Relaxed surfaces of LiPt2Fe3O9 (P63/mcm)

Miller indices refer to the conventional cell with roughly a = 5.6 Å, c = 12.1 Å. A slab's termination, or an adsorbate's site, needn't be the most stable one. Unless it was free, the lattice is the bulk crystal's, which may come from another functional.

A (0001) slab (6 Fe, 2 Li, 18 O and 4 Pt atoms, net moment 10 μB), relaxed in r2SCAN+U with the first 12 atoms held:
30
Lattice="5.5877 0 0 2.7967 4.8375 0 0 0 24.1989" pbc="T T F"
Li 0 0 10.115
Pt 2.797 1.613 10.115
Pt 5.588 3.224 10.115
O 3.627 0 11.079
O 0.981 1.697 11.079
O 3.772 3.148 11.07
Fe 0.938 1.616 13.12
O 2.805 1.624 13.12
Fe 3.731 3.218 13.12
O 5.574 3.222 13.12
O 2.804 4.825 13.12
Fe 6.516 4.834 13.12
O 2.838 1.543 6.711
O 5.499 3.211 6.713
O 5.615 0.092 6.8
Fe 7.458 3.261 7.146
Fe 1.88 0.008 7.211
Fe 4.635 1.638 7.21
O 1.945 0.001 9.129
O 4.615 1.679 9.132
O 1.817 3.141 9.137
O 0.978 1.687 15.108
O 3.745 3.184 15.131
O 6.456 4.831 15.114
Pt 2.795 1.622 16.099
Pt 5.596 3.234 16.099
Li 2.796 4.822 16.326
O 2.017 0.009 16.974
O 4.59 1.74 16.956
O 7.352 3.057 17.027

A (10-14) slab (30 Fe, 10 Li, 90 O and 20 Pt atoms, net moment 42.2 μB), relaxed in r2SCAN+U:
150
Lattice="5.5849 0 0 0 22.7881 0 0 0 26.1418" pbc="T T F"
O 5.502 9.831 6.68
O 0.083 21.225 6.68
O 3.492 6.009 7.181
O 2.092 17.403 7.181
O 2.029 2.531 7.341
Fe 3.86 10.202 7.331
O 3.556 13.925 7.341
Fe 1.725 21.596 7.331
Pt 2.625 4.41 7.478
Pt 2.96 15.804 7.478
O 2.681 8.707 7.685
O 2.904 20.101 7.685
O 0.875 4.89 7.844
O 4.71 16.284 7.844
Fe 0.859 9.037 7.958
Fe 4.725 20.431 7.958
O 4.658 1.118 8.134
Li 0.117 2.871 8.06
O 0.927 12.512 8.134
Li 5.468 14.265 8.06
O 5.571 7.448 8.536
O 0.014 18.842 8.536
Fe 3.675 7.41 8.594
Fe 1.91 18.804 8.594
O 3.776 3.53 8.767
O 1.809 14.924 8.767
Pt 2.901 1.698 8.896
O 3.698 11.346 8.885
Pt 2.684 13.092 8.896
O 1.887 22.74 8.885
Fe 0.882 6.158 9.561
Fe 4.703 17.552 9.561
Pt 0.058 0.395 9.727
O 2.764 6.09 9.673
O 0.794 9.937 9.698
Pt 5.526 11.789 9.727
O 2.821 17.484 9.673
O 4.79 21.331 9.698
O 1.035 2.186 9.763
O 4.55 13.58 9.763
O 3.855 0.925 10.533
O 0.007 4.764 10.502
O 3.748 8.448 10.524
O 1.73 12.319 10.533
O 5.578 16.158 10.502
O 1.837 19.842 10.524
Fe 3.745 4.845 10.622
Li 2.759 10.423 10.583
Fe 1.84 16.239 10.622
Li 2.826 21.817 10.583
O 2.848 3.407 11.344
O 0.949 7.261 11.284
Pt 5.534 9.05 11.343
O 2.737 14.801 11.344
O 4.636 18.655 11.284
Pt 0.051 20.444 11.343
Fe 0.967 3.389 11.369
O 4.663 10.899 11.375
Fe 4.618 14.783 11.369
O 0.922 22.293 11.375
O 0.041 2.022 12.25
Fe 3.762 2.036 12.243
Pt 2.767 7.7 12.172
O 1.773 9.488 12.206
Fe 1.823 13.43 12.243
O 5.543 13.416 12.25
Pt 2.817 19.094 12.172
O 3.812 20.882 12.206
O 3.665 5.851 12.298
O 1.919 17.245 12.298
O 4.562 8.282 12.971
O 1.023 19.676 12.971
Fe 0.96 0.644 13.071
O 2.817 0.644 13.071
Li 0 6.341 13.071
O 2.768 12.038 13.071
Fe 4.625 12.038 13.071
Li 0 17.735 13.071
O 1.023 4.4 13.171
O 4.562 15.794 13.171
O 1.919 6.83 13.844
O 3.665 18.224 13.844
O 3.812 3.194 13.936
Fe 1.823 10.646 13.899
O 5.543 10.66 13.892
O 1.773 14.588 13.936
Fe 3.762 22.04 13.899
O 0.041 22.054 13.892
Pt 2.817 4.982 13.97
Pt 2.767 16.376 13.97
O 0.922 1.783 14.766
Pt 0.051 3.632 14.799
O 2.737 9.274 14.798
Fe 4.618 9.292 14.772
O 4.663 13.177 14.766
Pt 5.534 15.026 14.799
Fe 0.967 20.686 14.772
O 2.848 20.669 14.798
O 4.636 5.421 14.858
O 0.949 16.815 14.858
Fe 1.84 7.837 15.52
Fe 3.745 19.231 15.52
O 3.855 0.363 15.608
Li 2.826 2.259 15.559
O 1.837 4.233 15.618
O 5.578 7.918 15.64
O 1.73 11.757 15.608
Li 2.759 13.653 15.559
O 3.748 15.628 15.618
O 0.007 19.312 15.64
Pt 0.058 0.893 16.415
O 4.79 2.745 16.443
O 4.55 10.496 16.379
Pt 5.526 12.287 16.415
O 0.794 14.139 16.443
O 1.035 21.89 16.379
O 2.821 6.592 16.469
O 2.764 17.986 16.469
Fe 4.703 6.524 16.58
Fe 0.882 17.918 16.58
Pt 2.684 10.983 17.245
Pt 2.901 22.378 17.245
O 1.887 1.336 17.257
O 3.698 12.73 17.257
O 1.809 9.152 17.375
O 3.776 20.546 17.375
Fe 1.91 5.272 17.548
Fe 3.675 16.666 17.548
O 0.014 5.234 17.606
O 5.571 16.628 17.606
O 4.658 0.17 18.008
O 0.927 11.564 18.008
Li 5.468 9.811 18.081
Li 0.117 21.205 18.081
Fe 4.725 3.645 18.183
Fe 0.859 15.039 18.183
O 4.71 7.792 18.298
O 0.875 19.186 18.298
O 2.904 3.975 18.457
O 2.681 15.369 18.457
Pt 2.96 8.272 18.664
Pt 2.625 19.666 18.664
Fe 1.725 2.48 18.811
O 3.556 10.151 18.801
Fe 3.86 13.874 18.811
O 2.029 21.545 18.801
O 2.092 6.673 18.961
O 3.492 18.067 18.961
O 0.083 2.851 19.461
O 5.502 14.245 19.461

A (10-10) slab (18 Fe, 6 Li, 54 O and 12 Pt atoms, net moment 30 μB), relaxed in r2SCAN+U with the first 30 atoms held:
90
Lattice="5.5849 0 0 0 12.0207 0 0 0 27.1413" pbc="T T F"
Li 2.792 0 11.95
O 4.743 0.954 11.95
O 2.807 3.005 11.95
Fe 4.662 3.005 11.95
O 4.743 5.056 11.95
Li 2.792 6.01 11.95
O 0.841 6.965 11.95
Fe 0.923 9.016 11.95
O 2.778 9.016 11.95
O 0.841 11.066 11.95
O 5.58 3.005 13.548
O 0.005 9.016 13.548
Pt 0 0 13.561
O 1.813 0.963 13.648
Fe 1.862 3.005 13.57
O 1.813 5.047 13.648
Pt 0 6.01 13.561
O 3.772 6.974 13.648
Fe 3.723 9.016 13.57
O 3.772 11.057 13.648
O 4.605 0.963 15.092
O 4.605 5.047 15.092
O 0.98 6.974 15.092
O 0.98 11.057 15.092
Pt 2.792 0 15.179
O 2.787 3.005 15.191
Fe 4.654 3.005 15.169
Pt 2.792 6.01 15.179
Fe 0.931 9.016 15.169
O 2.798 9.016 15.191
O 0.002 3.006 7.021
O 5.583 9.016 7.021
O 1.869 1.149 7.318
O 1.87 4.862 7.317
O 3.716 7.159 7.318
O 3.715 10.872 7.317
Li 0.002 0.002 7.38
Fe 1.731 3.006 7.369
Li 5.583 6.012 7.38
Fe 3.854 9.016 7.369
Fe 4.712 3.005 8.629
Fe 0.873 9.016 8.629
Pt 2.792 0 8.738
Pt 2.792 6.01 8.738
O 4.604 0.954 8.812
O 2.852 3.005 8.772
O 4.604 5.057 8.812
O 0.981 6.964 8.812
O 2.732 9.015 8.772
O 0.981 11.067 8.812
O 1.803 0.98 10.249
O 1.802 5.03 10.249
O 3.782 6.991 10.249
O 3.782 11.04 10.249
Pt 0 0 10.344
O 5.556 3.005 10.328
Pt 0 6.01 10.344
O 0.029 9.016 10.328
Fe 1.841 3.005 10.353
Fe 3.744 9.016 10.353
Li 0.026 0.009 16.597
Li 5.559 6.02 16.597
O 1.943 0.969 16.747
O 3.642 6.979 16.747
O 5.538 2.926 16.84
Fe 1.822 3.023 16.798
O 1.896 5.093 16.782
O 0.047 8.936 16.84
Fe 3.763 9.033 16.798
O 3.689 11.103 16.782
O 4.552 4.995 18.123
O 1.033 11.005 18.123
Pt 2.868 5.997 18.344
Pt 2.717 12.007 18.344
O 2.693 2.959 18.421
O 2.892 8.969 18.421
Fe 4.555 2.951 18.537
Fe 1.03 8.962 18.537
O 4.453 1.025 18.709
O 1.132 7.035 18.709
Pt 0.182 5.522 19.588
Pt 5.403 11.533 19.588
O 1.481 0.76 19.784
O 4.104 6.771 19.784
Fe 1.471 2.723 19.896
O 1.946 4.941 19.858
Fe 4.113 8.734 19.896
O 3.639 10.952 19.858
O 5.304 3.602 20.191
O 0.281 9.612 20.191

A (10-13) slab (24 Fe, 8 Li, 72 O and 16 Pt atoms, net moment 42 μB), relaxed in r2SCAN+U with the first 50 atoms held:
120
Lattice="5.5849 0 0 2.7924 18.85 0 0 0 27.768" pbc="T T F"
O 0.98 5.755 11.399
O 3.772 12.088 11.458
O 2.787 18.27 11.492
Fe 4.654 18.286 11.478
Li 5.585 3.833 11.74
Fe 3.723 8.229 12.001
O 5.59 8.246 11.987
O 4.605 14.428 12.022
O 4.605 1.91 12.081
Pt 5.585 12.635 12.255
O 3.634 4.441 12.475
O 6.426 10.785 12.548
O 5.6 17.038 12.511
Fe 7.455 17.038 12.511
Pt 2.792 2.592 12.767
O 7.397 13.316 12.942
O 1.813 0.799 13.001
O 2.798 6.981 13.035
Fe 6.516 6.997 13.021
Li 2.792 11.394 13.283
O 2.787 15.807 13.531
Fe 4.654 15.79 13.545
O 0.98 3.139 13.565
O 3.772 9.471 13.624
Pt 5.585 1.346 13.799
O 4.743 12.002 14.018
Fe 3.715 5.749 14.055
O 5.57 5.749 14.055
O 7.536 18.346 14.091
Pt 5.585 10.153 14.31
O 3.772 2.027 14.485
O 6.565 8.359 14.544
O 5.58 14.541 14.578
Fe 7.447 14.558 14.564
Li 2.792 0.105 14.826
Fe 0.931 4.501 15.088
O 2.798 4.518 15.074
O 1.813 10.7 15.108
O 4.605 17.032 15.167
Pt 2.792 8.907 15.342
O 0.841 0.713 15.561
O 3.634 7.057 15.634
O 2.807 13.31 15.598
Fe 4.662 13.31 15.598
Pt 2.792 17.714 15.854
O 4.605 9.588 16.028
Fe 3.723 3.269 16.108
O 5.59 3.252 16.122
O 7.397 15.92 16.087
Li 5.585 7.666 16.369
O 5.59 12.715 7.514
Li 3.057 18.36 7.46
O 3.786 16.567 7.564
O 2.015 0.132 7.725
O 2.91 2.823 7.972
Fe 3.923 13.169 8.052
Pt 5.533 17.279 8.297
O 6.586 15.596 8.522
O 2.78 11.683 8.593
Fe 4.511 3.14 8.693
Fe 1.976 1.63 8.93
Fe 6.526 12.111 8.89
O 7.359 17.975 8.914
O 1.752 5.536 9.049
Li 2.479 7.301 9.045
O 5.68 1.705 9.16
Pt 2.741 16.206 9.227
O 6.371 7.998 9.429
O 3.609 14.41 9.5
O 5.563 10.623 9.691
Pt 5.6 6.247 9.786
O 4.582 4.476 10.035
Fe 3.735 10.883 9.995
O 4.573 16.846 9.955
Li 5.609 15.053 10.292
O 2.779 0.631 10.354
Fe 4.667 0.708 10.415
O 3.76 6.857 10.444
O 6.565 13.185 10.531
Pt 2.763 5.028 10.728
O 2.809 9.442 10.787
Fe 6.48 9.383 10.775
O 1.955 3.208 11.004
O 7.484 15.653 11.026
Pt 2.782 13.86 11.256
O 0.97 5.902 16.625
Fe 1.886 11.991 16.6
O 5.601 12.077 16.641
O 6.559 18.261 16.656
Pt 5.593 16.472 16.861
O 1.959 8.317 17.101
O 4.728 14.655 17.109
Fe 0.899 2.071 17.299
O 2.783 2.078 17.26
Pt 2.752 6.493 17.369
O 3.822 4.725 17.534
O 3.763 17.103 17.562
O 2.785 10.814 17.745
Fe 4.675 10.881 17.775
Li 2.753 15.38 17.899
O 4.57 7.045 18.088
O 7.405 13.467 18.144
Fe 3.726 0.64 18.17
Pt 5.634 5.226 18.274
O 5.574 0.881 18.415
O 6.423 15.933 18.579
O 0.568 3.513 18.674
O 5.677 9.697 18.934
Pt 5.593 14.156 18.886
O 1.654 6.107 18.985
Fe 3.977 18.345 19.014
O 4.532 12.398 19.097
Fe 1.971 9.922 19.203
Fe 4.639 8.254 19.486
O 2.827 0.054 19.609
O 3.865 14.756 19.633
Pt 2.769 13.095 19.816
O 3.026 8.661 20.008
O 2.177 11.364 20.344
O 6.708 13.904 20.48

A (0001) slab (24 Fe, 8 Li, 72 O and 16 Pt atoms, net moment 36 μB), relaxed in r2SCAN+U:
120
Lattice="5.5877 0 0 -0.0115 19.3498 0 0 0 26.2407" pbc="T T F"
O 2.766 17.465 6.47
O -0.001 9.931 6.551
O 2.776 11.368 6.707
O 5.546 16.026 6.685
O 0.041 12.952 6.791
O 2.833 14.459 6.847
Fe 0.957 11.29 7.16
Fe 3.77 12.852 7.23
Fe 0.965 14.556 7.238
Fe 3.734 16.149 7.159
Fe 3.938 9.867 7.286
Fe 1.15 17.464 7.265
O 0.945 11.347 9.136
O 3.74 12.829 9.142
O 0.831 14.536 9.147
O 3.747 16.27 9.11
O 3.553 0.047 9.168
O 3.821 3.079 9.152
O 0.736 4.853 9.185
O 3.821 6.615 9.168
O 3.586 9.651 9.163
O 0.92 17.741 9.167
O 0.982 1.732 9.317
O 0.987 7.943 9.251
Li 2.817 4.817 9.856
Li 5.495 0.057 10.026
Pt 2.796 1.653 10.103
Pt 5.573 3.256 10.105
Pt 5.578 6.433 10.115
Pt 2.767 8.015 10.126
Pt 2.76 11.278 10.117
Pt 5.569 12.903 10.109
Pt 5.554 16.169 10.11
Pt 2.768 17.809 10.114
Li 0.003 9.604 10.161
Li 2.763 14.552 10.287
O 1.948 0.009 11.104
O 4.588 1.69 11.09
O 1.846 3.242 11.066
O 4.69 4.828 11.08
O 1.817 6.515 11.106
O 4.604 8.013 11.068
O 1.944 9.699 11.088
O 4.579 11.391 11.063
O 1.779 12.815 11.053
O 4.744 14.526 11.052
O 1.763 16.229 11.066
O 4.58 17.678 11.062
Fe 1.843 3.241 13.045
O 2.766 14.514 13.012
Fe 1.852 0.01 13.106
O 5.561 -0.001 13.141
O 2.764 1.648 13.135
Fe 4.63 1.624 13.087
O -0.001 3.231 13.137
Fe 4.638 4.839 13.083
Fe 1.832 6.463 13.134
O 5.547 6.467 13.131
O 2.788 8.068 13.123
Fe 4.629 8.067 13.077
Fe 1.846 9.685 13.134
O 5.555 9.674 13.099
O 2.758 11.323 13.106
O -0.007 12.906 13.104
Fe 1.826 16.138 13.106
O 5.541 16.142 13.11
O 2.782 17.743 13.117
O 2.771 4.84 13.228
Fe 4.624 11.299 13.154
Fe 1.838 12.916 13.196
Fe 4.633 14.514 13.158
Fe 4.624 17.742 13.163
O 1.942 9.684 15.137
O 1.812 16.19 15.135
O 1.949 0.024 15.152
O 4.584 1.716 15.177
O 1.785 3.14 15.188
O 4.75 4.851 15.189
O 1.768 6.555 15.175
O 4.585 8.003 15.178
O 4.583 11.364 15.15
O 1.841 12.917 15.174
O 4.684 14.503 15.16
O 4.599 17.688 15.173
Li 2.768 4.877 15.954
Pt 2.766 1.603 16.124
Pt 5.575 3.228 16.132
Pt 5.56 6.494 16.131
Pt 2.773 8.134 16.127
Pt 2.79 11.328 16.138
Pt 5.567 12.931 16.136
Pt 5.572 16.108 16.125
Pt 2.762 17.69 16.115
Li -0.003 19.279 16.08
Li 5.489 9.732 16.215
Li 2.811 14.492 16.385
O 0.976 11.407 16.923
O 0.981 17.618 16.99
O 0.951 1.673 17.104
O 3.745 3.154 17.099
O 0.837 4.861 17.094
O 3.753 6.595 17.131
O 0.926 8.066 17.074
O 3.547 9.722 17.073
O 3.815 12.754 17.089
O 0.73 14.528 17.055
O 3.815 16.29 17.073
O 3.58 19.326 17.078
Fe 3.943 0.192 18.955
Fe 3.776 3.177 19.01
Fe 0.971 4.881 19.002
Fe 1.155 7.789 18.976
Fe 0.963 1.615 19.08
Fe 3.739 6.474 19.082
O 0.047 3.277 19.449
O 2.839 4.784 19.393
O 2.782 1.693 19.534
O 5.552 6.351 19.556
O 0.005 0.256 19.689
O 2.772 7.79 19.771
